Relaxed structures from a DFT study of these cases:
- methoxo(methyl)bis(methylcyclopentadienyl)hafnium adsorbed on a full inhibitor layer of butylphosphonic acid (bound by BuPO3H2 + OH* → PC4H10O3* + H2O; 3.3 per nm²) on amorphous HfO2 with 6.7 OH per nm²
- the reaction [C4H10O3P]H* + Hf(MeCp)2Me(OMe) → [C4H10O3P]Hf(MeCp)2(OMe)* + CH4 (Hf(MeCp)2Me(OMe) = methoxo(methyl)bis(methylcyclopentadienyl)hafnium) at a full inhibitor layer of butylphosphonic acid (bound by BuPO3H2 + OH* → PC4H10O3* + H2O; 3.3 per nm²) on amorphous HfO2 with 6.7 OH per nm²
- the reaction O-H* + Hf(MeCp)2Me(OMe) → O-Hf(MeCp)2(OMe)* + CH4 (Hf(MeCp)2Me(OMe) = methoxo(methyl)bis(methylcyclopentadienyl)hafnium) at a full inhibitor layer of butylphosphonic acid (bound by BuPO3H2 + OH* → PC4H10O3* + H2O; 3.3 per nm²) on amorphous HfO2 with 6.7 OH per nm²
- the reaction O-H* + Hf(MeCp)2Me(OMe) → O-Hf(MeCp)2Me* + MeOH (Hf(MeCp)2Me(OMe) = methoxo(methyl)bis(methylcyclopentadienyl)hafnium) at a full inhibitor layer of butylphosphonic acid (bound by BuPO3H2 + OH* → PC4H10O3* + H2O; 3.3 per nm²) on amorphous HfO2 with 6.7 OH per nm²
- methoxo(methyl)bis(methylcyclopentadienyl)hafnium adsorbed on a full inhibitor layer of butylphosphonic acid (bound by BuPO3H2 + OH* → PC4H10O3* + H2O; 3.3 per nm²), less one molecule per cell, on amorphous HfO2 with 6.7 OH per nm²
- the reaction O-H* + Hf(MeCp)2Me(OMe) → O-Hf(MeCp)2(OMe)* + CH4 (Hf(MeCp)2Me(OMe) = methoxo(methyl)bis(methylcyclopentadienyl)hafnium) at a full inhibitor layer of butylphosphonic acid (bound by BuPO3H2 + OH* → PC4H10O3* + H2O; 3.3 per nm²), less one molecule per cell, on amorphous HfO2 with 6.7 OH per nm²
- the reaction O-H* + Hf(MeCp)2Me(OMe) → O-Hf(MeCp)2Me* + MeOH (Hf(MeCp)2Me(OMe) = methoxo(methyl)bis(methylcyclopentadienyl)hafnium) at a full inhibitor layer of butylphosphonic acid (bound by BuPO3H2 + OH* → PC4H10O3* + H2O; 3.3 per nm²), less one molecule per cell, on amorphous HfO2 with 6.7 OH per nm²
- the reaction [C4H9O3P]H* + Hf(MeCp)2Me(OMe) → [C4H9O3P]Hf(MeCp)2(OMe)* + CH4 (Hf(MeCp)2Me(OMe) = methoxo(methyl)bis(methylcyclopentadienyl)hafnium) at a full inhibitor layer of butylphosphonic acid (bound by BuPO3H2 + OH* → PC4H10O3* + H2O; 3.3 per nm²), less one molecule per cell, on amorphous HfO2 with 6.7 OH per nm²

They can include metastable forms and reference structures, such as a clean host or a free molecule. Learned potentials proposed many of the starting structures, and made any amorphous part.

A slab (C29H66Hf29O72P4), relaxed in r2SCAN+rVV10 with the first 49 atoms held:
200
Lattice="11.0452 0 0 -0.3012 10.8186 0 0 0 35" pbc="T T F"
H 3.936 6.808 6
O 4.147 7.473 6.655
H 0.503 1.544 7.021
H 2.618 3.776 7.005
O 1.034 0.885 7.479
O 1.971 3.436 7.627
H 6.892 8.544 7.691
O 1.544 9.102 7.869
O 9.528 8.735 8.066
Hf 3.057 7.979 8.209
H 4.377 10.627 8.22
O 2.018 6.307 8.3
O 4.565 9.685 8.311
O 6.901 8.257 8.61
Hf -0.088 9.996 8.559
O 10.165 4.413 8.75
Hf 2.333 1.742 8.914
O 4.261 1.958 8.916
Hf 1.026 4.792 8.981
H 6.879 6.044 8.958
O 9.872 0.572 9.287
O 6.962 5.309 9.578
O 7.571 2.533 9.751
Hf 8.725 8.243 9.782
O 1.72 0.124 9.932
Hf 5.617 9.168 10.042
O 1.548 3.061 10.13
Hf 8.717 4.309 10.109
O 3.958 7.954 10.117
Hf 5.618 2.347 10.356
O 9.403 6.454 10.389
O 10.53 9.066 10.431
O 5.564 0.263 10.567
Hf 8.797 1.012 10.78
O 7.66 9.826 10.836
O 0.983 5.385 10.872
O 5.046 4.194 10.951
O 6.887 7.56 10.973
O 9.74 2.813 11.216
Hf 6.206 5.764 11.69
O 1.466 8.172 11.661
Hf 0.733 10.249 11.7
Hf -0.152 6.857 11.828
Hf 0.517 3.438 11.92
O 7.726 4.499 11.956
O 4.279 2.079 12.061
O 6.846 1.814 12.203
Hf 3.387 7.977 12.179
O 5.192 9.052 12.168
O 9.938 0.159 12.273
O 0.982 1.451 12.309
O 4.211 6.093 12.385
O 10.343 5.019 12.646
O 2.817 10.146 12.566
Hf 5.156 0.304 12.659
O 9.395 8.087 12.738
Hf 7.382 8.706 12.733
Hf 4.04 3.997 12.783
O 2.144 3.811 13.18
O 6.75 6.873 13.411
O 6.676 10.466 13.516
Hf 7.431 3.094 13.657
O 0.438 9.878 13.69
O 0.391 6.873 13.902
Hf 10.811 1.052 13.969
O 5.621 4.07 14.011
O 8.863 1.749 14.239
O 0.014 3.108 14.184
O 3.087 8.046 14.227
O 4.397 0.296 14.538
O 8.205 4.831 14.533
Hf 10.218 5.057 14.683
Hf 10.153 8.562 14.685
Hf 2.262 10.093 14.697
O 7.954 8.744 14.788
O 1.641 1.106 15.01
O 3.264 5.1 15.136
H 4.778 6.908 15.061
Hf 7.933 0.14 15.157
O 6.6 1.84 15.219
Hf 1.867 3.317 15.247
Hf 7.429 6.632 15.316
Hf 1.926 6.809 15.366
O 9.648 10.531 15.416
O 3.796 2.731 15.634
O 9.502 6.812 15.618
O 5.37 6.505 15.713
O 0.881 5.093 15.785
O 0.906 8.591 15.793
Hf 4.919 4.439 16.2
Hf 4.98 1.189 16.296
O 9.668 3.84 16.494
H 7.606 4.276 16.642
O 3.27 10.106 16.626
O 6.29 10.589 16.721
O 6.963 4.999 16.752
H 10.163 0.893 17.067
O 0.888 2.777 17.071
H 6.256 9.698 17.103
O 7.392 7.843 17.194
O 2.644 7.113 17.262
H 10.322 7.781 17.428
P 10.478 3.02 17.483
O 9.785 1.584 17.648
O 5.455 2.842 17.558
H 0.829 9.727 17.667
O 3.989 5.092 17.954
H 7.897 5.546 18.002
O 9.799 8.232 18.114
P 3.016 10.367 18.146
O 3.926 0.997 18.193
H 1.202 0.559 18.252
P 8.366 7.585 18.314
P 3.51 6.493 18.356
O 8.622 6.06 18.459
C 1.254 10.36 18.452
O 4.784 7.34 18.62
H 4.471 8.311 18.821
H -0.06 4.731 18.918
H 7.371 3.395 19.094
C 10.365 3.836 19.065
H 9.349 4.213 19.13
O 3.738 9.48 19.104
H 2.393 3.625 19.405
Hf 5.068 2.36 19.54
H 6.075 5.705 19.619
H 1.582 7.015 19.588
H 0.682 8.793 19.819
H 7.83 9.328 19.767
H 10.891 0.75 19.942
C 2.499 6.483 19.851
C 7.841 8.241 19.865
C 0.848 9.871 19.852
O 6.122 0.82 19.979
H 6.803 7.917 19.987
H 9.753 10.061 20.028
H 2.209 1.098 20.125
C 6.977 3.703 20.061
H 2.205 5.456 20.062
C 2.909 3.184 20.245
C 6.486 5.02 20.345
H 0.591 2.63 20.354
C 10.689 3.159 20.386
C 10.646 10.577 20.382
C 2.836 1.82 20.606
H 9.911 2.426 20.606
H 1.669 10.013 20.559
H 9.747 8.049 20.883
H 3.229 8.189 20.943
H 7.736 0.045 20.962
C 6.645 0.095 21.046
H 8.681 6.659 21.036
C 8.704 7.751 21.031
H 5.945 9.894 21.048
C 3.821 3.798 21.132
C 3.134 7.112 21.096
H 4.12 4.826 21.151
H 0.385 4.988 21.235
H 4.155 6.74 21.23
C 7.445 3.173 21.312
H 7.914 2.213 21.456
C 10.729 4.192 21.507
H 9.741 4.658 21.588
C 3.671 1.58 21.714
C 6.595 5.234 21.713
H 3.724 10.278 21.778
C 10.643 10.704 21.897
H 6.415 0.564 22.008
C 4.302 2.803 22.02
H 0.718 0.53 22.224
H 1.316 7.258 22.237
H 10.016 0.329 22.266
C 7.197 4.095 22.316
H 6.227 6.097 22.254
C 2.321 6.833 22.354
C 8.214 8.252 22.384
H 8.316 9.339 22.446
H 10.767 9.733 22.385
C 3.789 0.287 22.451
H 2.186 5.752 22.467
H 7.144 8.038 22.478
H 5.023 2.963 22.805
H 1.086 3.146 22.787
C 0.088 3.591 22.844
H 2.844 0.045 22.945
H 10.432 2.809 23.146
H 4.559 0.335 23.221
H 8.863 6.502 23.464
C 8.971 7.587 23.524
H 10.04 7.813 23.474
H 3.137 8.475 23.519
H 0.102 4.347 23.633
C 2.989 7.396 23.6
H 3.971 6.938 23.748
C 7.45 3.887 23.775
H 7.736 2.851 23.974
H 8.256 4.522 24.156
H 6.566 4.111 24.382
H 2.396 7.204 24.496
H 8.606 7.914 24.499

A slab (C30H70Hf29O72P4), relaxed in r2SCAN+rVV10 with the first 49 atoms held:
205
Lattice="11.0452 0 0 -0.3012 10.8186 0 0 0 35" pbc="T T F"
H 3.936 6.808 6
O 4.147 7.473 6.655
H 0.503 1.544 7.021
H 2.618 3.776 7.005
O 1.034 0.885 7.479
O 1.971 3.436 7.627
H 6.892 8.544 7.691
O 1.544 9.102 7.869
O 9.528 8.735 8.066
Hf 3.057 7.979 8.209
H 4.377 10.627 8.22
O 2.018 6.307 8.3
O 4.565 9.685 8.311
O 6.901 8.257 8.61
Hf -0.088 9.996 8.559
O 10.165 4.413 8.75
Hf 2.333 1.742 8.914
O 4.261 1.958 8.916
Hf 1.026 4.792 8.981
H 6.879 6.044 8.958
O 9.872 0.572 9.287
O 6.962 5.309 9.578
O 7.571 2.533 9.751
Hf 8.725 8.243 9.782
O 1.72 0.124 9.932
Hf 5.617 9.168 10.042
O 1.548 3.061 10.13
Hf 8.717 4.309 10.109
O 3.958 7.954 10.117
Hf 5.618 2.347 10.356
O 9.403 6.454 10.389
O 10.53 9.066 10.431
O 5.564 0.263 10.567
Hf 8.797 1.012 10.78
O 7.66 9.826 10.836
O 0.983 5.385 10.872
O 5.046 4.194 10.951
O 6.887 7.56 10.973
O 9.74 2.813 11.216
Hf 6.206 5.764 11.69
O 1.466 8.172 11.661
Hf 0.733 10.249 11.7
Hf -0.152 6.857 11.828
Hf 0.517 3.438 11.92
O 7.726 4.499 11.956
O 4.279 2.079 12.061
O 6.846 1.814 12.203
Hf 3.387 7.977 12.179
O 5.192 9.052 12.168
O 9.948 0.149 12.253
O 0.973 1.457 12.291
O 4.208 6.096 12.37
O 2.821 10.153 12.568
Hf 5.148 0.296 12.682
O 10.345 5.032 12.657
Hf 7.397 8.697 12.729
Hf 4.028 4.009 12.762
O 9.402 8.091 12.78
O 2.141 3.77 13.175
O 6.773 6.853 13.388
O 6.708 10.443 13.489
Hf 7.452 3.071 13.642
O 0.448 9.877 13.692
Hf 10.81 1.05 13.94
O 0.388 6.873 13.925
O 5.629 4.096 13.979
O 8.878 1.744 14.216
O -0.017 3.115 14.188
O 3.116 8.054 14.243
O 4.417 0.206 14.584
O 8.191 4.831 14.558
Hf 10.221 5.066 14.699
Hf 10.184 8.548 14.739
Hf 2.241 10.107 14.758
O 7.922 8.708 14.864
O 1.633 1.143 14.959
O 3.287 5.124 15.026
H 4.79 7.104 15.047
Hf 7.932 0.127 15.147
O 6.568 1.78 15.067
Hf 1.87 3.293 15.232
Hf 7.458 6.642 15.276
Hf 1.934 6.808 15.352
O 9.663 10.497 15.376
O 3.784 2.756 15.742
O 5.374 6.641 15.67
O 9.489 6.813 15.653
O 0.907 5.065 15.757
O 0.973 8.618 15.788
Hf 4.966 4.544 16.037
Hf 5.027 1.192 16.3
O 9.617 3.981 16.606
O 6.293 10.551 16.645
H 10.119 0.798 16.733
O 6.926 5.295 16.834
O 3.018 10.467 16.774
O 0.78 2.74 17.005
H 7.581 4.586 16.953
O 9.602 1.515 17.169
O 5.86 2.948 17.234
O 2.516 6.896 17.303
H 6.41 9.786 17.262
P 10.357 2.915 17.377
O 4.106 4.987 17.852
H 5.555 3.001 18.147
O 7.028 8.374 18.074
H 9.33 6.682 18.22
O 4.577 0.945 18.333
P 3.183 10.671 18.324
P 3.218 6.108 18.4
H -0.06 8.369 18.382
H 6.661 5.842 18.527
H 9.53 9.339 18.492
H 7.23 1.034 18.626
H 1.87 1.559 18.553
H 0.864 10.787 18.794
C 2.024 0.597 19.047
H 1.853 4.309 19.037
C 10.108 8.564 19.009
H 8.059 2.934 19.09
C 10.211 3.17 19.139
C 9.251 7.298 19.125
H 3.872 8.09 19.07
O 3.533 9.439 19.091
O 4.07 7.073 19.236
H 1.051 5.86 19.285
P 7.488 7.646 19.299
H 10.918 3.947 19.427
H 8.597 4.575 19.357
C 1.989 5.316 19.442
O 6.813 6.216 19.427
H 8.396 0.134 19.608
C 7.371 0.504 19.56
H 10.55 2.238 19.606
C 8.807 3.536 19.611
H 6.377 10.488 19.605
H 9.573 6.675 19.968
H 1.556 8.365 20.162
H 7.186 1.183 20.388
C 10.557 9.047 20.39
H -0.279 10.119 20.373
H 3.282 2.606 20.497
C 2.163 0.766 20.567
H 4.274 1.187 20.705
O 7.244 8.323 20.67
C 2.346 5.291 20.925
C 0.733 8.284 20.877
H 1.231 1.199 20.956
C 3.33 1.642 21.017
H 6.496 3.179 21.021
H 0.492 7.226 21.001
H 4.263 8.635 21.006
H 1.963 10.6 21.032
C 8.662 3.327 21.113
H 3.271 4.726 21.083
H 9.729 8.91 21.088
H 8.907 2.286 21.348
H 2.567 6.308 21.253
H 5.191 6.146 21.42
H 0.285 5.171 21.521
H 1.125 3.642 21.599
C 7.27 3.659 21.628
H 9.403 3.936 21.642
H 7.091 4.735 21.594
H 8.743 10.769 21.684
C 1.242 4.713 21.799
H 1.1 8.642 21.84
C 4.489 8.188 21.96
C 4.981 6.871 22.192
H 6.535 0.636 22.365
C 3.336 1.853 22.524
C 8.258 10.531 22.616
H 7.147 3.309 22.656
Hf 6.848 8.411 22.695
H 4.154 2.508 22.836
H 2.4 2.295 22.874
C 7.228 0.071 22.969
H 3.453 0.901 23.048
H 9.846 5.994 23.216
O 8.055 6.983 23.151
C 4.401 8.839 23.199
C 1.51 4.958 23.278
H 10.358 8.346 23.278
H 4.083 9.858 23.35
H -0.113 10.005 23.339
H 1.531 6.03 23.491
H 2.481 4.55 23.569
C 5.17 6.708 23.584
H 6.121 4.793 23.66
C 8.833 9.816 23.686
C 8.941 6.145 23.817
C 10.229 9.301 23.788
H 0.749 4.498 23.912
H 8.492 5.162 24.001
C 4.858 7.942 24.201
C 5.575 5.471 24.309
C 6.687 10.397 24.268
H 4.688 4.944 24.673
C 7.838 9.698 24.691
H 9.245 6.572 24.782
H 10.51 9.161 24.833
H 5.778 10.516 24.835
H 6.199 5.699 25.176
H 4.918 8.139 25.262
H 7.967 9.194 25.639

A slab (C29H66Hf29O72P4), relaxed in r2SCAN+rVV10 with the first 49 atoms held:
200
Lattice="11.0452 0 0 -0.3012 10.8186 0 0 0 35" pbc="T T F"
H 3.936 6.808 6
O 4.147 7.473 6.655
H 0.503 1.544 7.021
H 2.618 3.776 7.005
O 1.034 0.885 7.479
O 1.971 3.436 7.627
H 6.892 8.544 7.691
O 1.544 9.102 7.869
O 9.528 8.735 8.066
Hf 3.057 7.979 8.209
H 4.377 10.627 8.22
O 2.018 6.307 8.3
O 4.565 9.685 8.311
O 6.901 8.257 8.61
Hf -0.088 9.996 8.559
O 10.165 4.413 8.75
Hf 2.333 1.742 8.914
O 4.261 1.958 8.916
Hf 1.026 4.792 8.981
H 6.879 6.044 8.958
O 9.872 0.572 9.287
O 6.962 5.309 9.578
O 7.571 2.533 9.751
Hf 8.725 8.243 9.782
O 1.72 0.124 9.932
Hf 5.617 9.168 10.042
O 1.548 3.061 10.13
Hf 8.717 4.309 10.109
O 3.958 7.954 10.117
Hf 5.618 2.347 10.356
O 9.403 6.454 10.389
O 10.53 9.066 10.431
O 5.564 0.263 10.567
Hf 8.797 1.012 10.78
O 7.66 9.826 10.836
O 0.983 5.385 10.872
O 5.046 4.194 10.951
O 6.887 7.56 10.973
O 9.74 2.813 11.216
Hf 6.206 5.764 11.69
O 1.466 8.172 11.661
Hf 0.733 10.249 11.7
Hf -0.152 6.857 11.828
Hf 0.517 3.438 11.92
O 7.726 4.499 11.956
O 4.279 2.079 12.061
O 6.846 1.814 12.203
Hf 3.387 7.977 12.179
O 5.192 9.052 12.168
O 9.949 0.147 12.253
O 0.981 1.453 12.293
O 4.207 6.093 12.371
O 10.343 5.026 12.647
O 2.822 10.15 12.576
Hf 5.146 0.295 12.679
Hf 7.391 8.693 12.735
Hf 4.015 4.005 12.753
O 9.405 8.089 12.766
O 2.134 3.756 13.178
O 6.76 6.872 13.418
O 6.695 10.45 13.493
Hf 7.444 3.083 13.649
O 0.452 9.876 13.689
Hf 10.814 1.05 13.935
O 0.391 6.873 13.912
O 5.6 4.05 13.983
O 8.875 1.745 14.212
O -0.016 3.108 14.184
O 3.112 8.037 14.243
O 8.177 4.845 14.532
O 4.423 0.211 14.588
Hf 10.191 5.061 14.679
Hf 10.181 8.543 14.719
O 7.948 8.744 14.831
Hf 2.244 10.097 14.753
O 1.616 1.129 14.991
O 3.251 5.077 15.036
H 4.756 7.011 15.032
Hf 7.945 0.134 15.134
O 6.583 1.788 15.129
Hf 1.845 3.295 15.246
Hf 7.434 6.692 15.356
Hf 1.918 6.799 15.355
O 9.677 10.505 15.377
O 9.494 6.809 15.626
O 5.332 6.564 15.672
O 3.748 2.702 15.774
O 0.872 5.069 15.761
O 0.977 8.612 15.781
Hf 4.93 4.472 16.035
Hf 5.028 1.159 16.331
O 9.567 3.894 16.53
H 10.129 0.761 16.651
H 7.601 4.396 16.702
O 6.925 5.096 16.708
O 6.346 10.539 16.687
O 3.074 10.391 16.766
O 0.755 2.792 17.064
H 6.379 9.664 17.109
O 9.657 1.432 17.212
O 5.771 2.895 17.308
O 2.506 6.869 17.315
P 10.312 2.882 17.376
O 7.303 7.816 17.377
O 4.091 4.956 17.864
H 9.789 8.891 18.002
H 9.56 6.211 18.07
H 5.437 2.945 18.211
H 6.748 5.504 18.22
H 0.172 7.91 18.193
P 3.157 10.603 18.323
O 4.606 0.82 18.381
H 1.946 1.59 18.421
P 3.198 6.071 18.412
H 1.119 0.052 18.484
H 7.94 3.803 18.6
C 10.279 8.184 18.685
P 7.63 7.325 18.779
C 1.973 0.605 18.889
C 9.385 6.95 18.86
H 8.061 2.128 19.043
H 1.774 4.291 19.04
C 9.935 3.198 19.103
O 6.87 5.992 19.091
H 3.811 8.044 19.136
O 3.397 9.378 19.144
C 8.417 3.126 19.306
H 1.031 5.86 19.314
O 4.052 7.032 19.263
H 10.322 4.185 19.367
C 1.954 5.29 19.453
H 10.458 2.457 19.718
H 6.335 0.14 19.796
H 9.574 6.457 19.821
H -0.19 9.901 19.845
O 7.264 8.284 19.913
C 10.568 8.866 20.02
H 9.003 0.025 20.057
H 5.966 4.258 20.21
H 1.546 8.141 20.276
C 1.91 0.711 20.413
H 6.032 2.499 20.381
H 2.973 2.573 20.639
H 9.656 8.897 20.611
C 6.889 0.192 20.724
H 0.939 1.131 20.703
H 3.989 1.164 20.708
C 7.933 3.486 20.702
C 6.408 3.441 20.782
C 0.603 8.167 20.827
H 1.655 10.528 20.846
C 8.299 0.128 20.869
H 8.289 4.493 20.949
C 2.317 5.236 20.935
C 3.02 1.551 21.03
H 3.248 4.676 21.081
H 5.459 6.262 21.123
H 0.311 7.145 21.073
H 2.529 6.248 21.289
H 4.019 8.515 21.321
H 8.368 2.8 21.437
H 1.099 3.563 21.546
H 0.252 5.089 21.534
H 6.05 3.516 21.811
C 1.213 4.624 21.791
H 0.789 8.674 21.778
Hf 7.018 8.847 21.892
C 6.334 0.31 22.006
C 5.441 6.915 21.981
C 4.677 8.114 22.079
C 8.621 0.216 22.239
H 5.285 0.391 22.232
H 10.378 10.43 22.304
C 2.942 1.554 22.55
O 8.682 8.166 22.614
C 9.985 0.262 22.837
H 10.386 1.28 22.786
H 7.762 5.35 22.756
H 3.035 0.536 22.941
H 1.984 1.945 22.902
C 7.396 0.283 22.951
H 3.734 2.162 22.996
C 6.185 6.759 23.172
C 1.483 4.807 23.278
H 9.925 6.703 23.34
C 4.962 8.697 23.332
C 7.063 5.614 23.549
H 1.509 5.869 23.533
H 2.452 4.383 23.554
C 9.56 7.706 23.589
H 10.43 8.366 23.676
H 4.543 9.61 23.724
H 6.457 4.727 23.753
H 0.717 4.328 23.893
H 9.668 10.786 23.887
H 7.299 0.355 24.026
C 5.915 7.886 23.988
H 7.634 5.837 24.449
H 9.074 7.655 24.572
H 6.347 8.069 24.963

A slab (C26H61Hf29O70P3), relaxed in r2SCAN+rVV10 with the first 49 atoms held:
189
Lattice="11.0452 0 0 -0.3012 10.8186 0 0 0 32.5" pbc="T T F"
H 3.936 6.808 6
O 4.147 7.473 6.655
H 0.503 1.544 7.021
H 2.618 3.776 7.005
O 1.034 0.885 7.479
O 1.971 3.436 7.627
H 6.892 8.544 7.691
O 1.544 9.102 7.87
O 9.528 8.735 8.066
Hf 3.057 7.979 8.209
H 4.377 10.627 8.22
O 2.018 6.307 8.3
O 4.565 9.685 8.312
O 6.901 8.257 8.61
Hf -0.088 9.996 8.559
O 10.165 4.413 8.75
Hf 2.333 1.742 8.914
O 4.261 1.958 8.916
Hf 1.026 4.792 8.981
H 6.879 6.044 8.958
O 9.872 0.572 9.287
O 6.962 5.309 9.578
O 7.571 2.533 9.751
Hf 8.725 8.243 9.782
O 1.72 0.124 9.932
Hf 5.617 9.168 10.042
O 1.548 3.061 10.13
Hf 8.717 4.309 10.109
O 3.958 7.954 10.117
Hf 5.618 2.347 10.356
O 9.403 6.454 10.389
O 10.53 9.066 10.431
O 5.564 0.263 10.567
Hf 8.797 1.012 10.78
O 7.66 9.826 10.836
O 0.983 5.385 10.872
O 5.046 4.194 10.951
O 6.887 7.56 10.973
O 9.74 2.813 11.216
Hf 6.206 5.764 11.69
O 1.466 8.172 11.661
Hf 0.733 10.249 11.7
Hf -0.152 6.857 11.828
Hf 0.517 3.438 11.92
O 7.726 4.499 11.956
O 4.279 2.079 12.061
O 6.846 1.814 12.203
Hf 3.387 7.977 12.179
O 5.192 9.052 12.168
O 9.935 0.156 12.273
O 0.977 1.449 12.302
O 4.211 6.098 12.374
O 2.815 10.146 12.575
Hf 5.154 0.302 12.673
O 10.355 5.029 12.656
Hf 7.401 8.701 12.729
Hf 4.023 4.008 12.756
O 9.407 8.088 12.762
O 2.14 3.764 13.163
O 6.771 6.868 13.395
O 6.693 10.455 13.487
Hf 7.45 3.087 13.646
O 0.437 9.877 13.693
O 0.377 6.884 13.939
Hf 10.823 1.054 13.961
O 5.621 4.071 13.966
O 8.881 1.754 14.237
O 0.005 3.113 14.195
O 3.092 8.032 14.239
O 8.208 4.829 14.526
O 4.414 0.235 14.572
Hf 10.215 5.074 14.694
Hf 10.172 8.554 14.732
Hf 2.249 10.084 14.725
O 7.961 8.757 14.818
H 4.748 6.947 14.913
O 1.642 1.114 15.005
O 3.256 5.078 15.035
Hf 7.943 0.138 15.127
O 6.576 1.8 15.12
Hf 1.879 3.319 15.237
Hf 7.431 6.634 15.307
Hf 1.923 6.812 15.402
O 9.669 10.54 15.432
O 5.315 6.552 15.592
O 3.784 2.713 15.734
O 9.47 6.823 15.659
O 0.892 5.083 15.768
O 0.961 8.624 15.801
Hf 4.958 4.478 16.05
Hf 5.021 1.169 16.309
O 9.641 3.897 16.538
O 6.89 5.148 16.711
O 3.199 10.194 16.715
O 6.346 10.59 16.703
H 10.122 0.863 16.833
H 7.538 4.444 16.857
O 0.864 2.805 17.054
H 6.375 9.685 17.062
O 6.949 7.855 17.196
O 5.789 2.879 17.324
P 10.442 2.979 17.431
O 2.506 6.906 17.368
O 9.772 1.526 17.477
H 6.102 7.535 17.624
O 4.091 4.996 17.846
H 7.598 7.863 17.923
H 1.435 0.93 18
H 5.42 2.958 18.211
H 10.287 7.22 18.177
P 3.104 10.527 18.233
O 4.335 0.924 18.338
P 3.567 6.356 18.326
H 0.833 10.046 18.35
O 4.707 7.367 18.496
C 1.722 0.101 18.653
H 4.134 8.53 18.814
H 8.33 4.386 18.991
C 10.31 3.535 19.127
H 9.459 10.37 19.115
H 10.833 4.498 19.161
C 10.257 7.518 19.231
O 3.543 9.386 19.158
H 0.086 8.144 19.42
H 8.353 2.716 19.507
C 8.75 9.631 19.462
C 8.873 3.675 19.625
C 8.986 8.233 19.56
H 7.209 0.03 19.789
H 10.876 2.84 19.755
H 1.957 5.446 19.825
H 10.355 6.617 19.837
C 7.395 9.885 19.81
H 2.131 2.505 19.863
C 2.815 6.117 19.936
C 7.788 7.646 20.038
C 1.501 0.463 20.124
H 7.643 6.597 20.247
H 2.428 7.096 20.237
C 6.808 8.669 20.19
H 0.43 0.645 20.273
H 3.359 1.471 20.538
H 5.793 8.526 20.521
C 2.289 1.69 20.58
H 4.06 4.546 20.732
H 1.452 10.423 20.759
H 4.739 6.154 20.915
H 6.685 4.671 21.008
C 3.804 5.584 20.975
C 8.787 4.124 21.08
H 9.245 1.291 21.204
H 9.175 5.146 21.178
H 6.988 3.026 21.555
C 7.361 4.052 21.604
H 9.436 3.498 21.7
H 0.522 6.645 21.903
Hf 8.558 9.105 21.931
C 1.914 2.139 21.983
C 9.077 0.753 22.124
H 0.859 2.421 22.051
H 6.851 0.693 22.277
H 2.509 2.998 22.295
O 10.146 8.079 22.261
H 1.146 8.258 22.291
C 3.268 5.664 22.399
H 2.297 5.159 22.45
C 0.349 7.536 22.516
H 7.291 4.382 22.641
H 3.076 6.715 22.646
H 7.181 6.75 22.639
C 7.817 0.442 22.689
H 2.089 1.343 22.711
H 0.093 0.231 22.794
C 10.073 0.203 22.967
C 7.165 7.751 23.08
H 6.122 8.089 23.08
H 4.453 4.024 23.184
C 4.223 5.066 23.422
H 5.166 5.616 23.44
H 0.444 7.242 23.569
C 7.744 10.519 23.87
H 7.47 7.651 24.127
C 9.14 10.371 24.052
H 3.799 5.093 24.427
H 6.982 10.119 24.521
H -0.202 9.381 24.885
C 9.827 9.656 25.168
H 9.297 8.744 25.448
H 9.89 10.287 26.059
